Relaxed crystal structures

MgFeGeVO6 (P1), relaxed in r2SCAN+U:
{"group": "P1", "cell": {"a": 4.93, "b": 5.02, "c": 5.406, "alpha": 116.8, "beta": 90.48, "gamma": 118.42}, "sites": [["Mg", "1a", 0, 0, 0], ["Fe", "1a", 0.7105, 0.4363, 0.1448], ["Ge", "1a", 0.4979, 0.0051, 0.5182], ["V", "1a", 0.2034, 0.4243, 0.6158], ["O", "1a", 0.1385, 0.5459, 0.329], ["O", "1a", 0.3205, 0.2191, 0.8029], ["O", "1a", 0.3866, 0.1857, 0.331], ["O", "1a", 0.5855, 0.8782, 0.7846], ["O", "1a", 0.7857, 0.9365, 0.3301], ["O", "1a", 0.9215, 0.4957, 0.7928]]}

FeV(BO3)2 (R-3), relaxed in HSE06:
{"group": "R-3", "cell": {"a": 4.615, "c": 14.545}, "sites": [["Fe", "3a", 0, 0, 0], ["V", "3b", 0, 0, 0.5], ["B", "6c", 0, 0, 0.2499], ["O", "18f", 0.2969, -0.0017, 0.2499]]}

FeAl2VO6 (R3), relaxed in r2SCAN+U:
{"group": "R3", "cell": {"a": 4.931, "c": 13.311}, "sites": [["Fe", "3a", 0, 0, 0.357], ["Al", "3a", 0, 0, 0.6441], ["V", "3a", 0, 0, 0.1472], ["Al", "3a", 0, 0, 0.8494], ["O", "9b", 0.3209, -0.0022, 0.2457], ["O", "9b", 0.7072, 0.9945, 0.7466]]}

FeV(BO3)2 (P21/c), relaxed in r2SCAN+U:
{"group": "P2_1/c", "cell": {"a": 7.213, "b": 4.633, "c": 5.538, "beta": 103.3}, "sites": [["Fe", "2a", 0, 0, 0], ["V", "2b", 0.5, 0, 0], ["B", "4e", 0.2503, -0.0002, 0.5007], ["O", "4e", 0.251, 0.2971, 0.5002], ["O", "4e", 0.1016, 0.8516, 0.3519], ["O", "4e", 0.399, 0.8508, 0.6495]]}
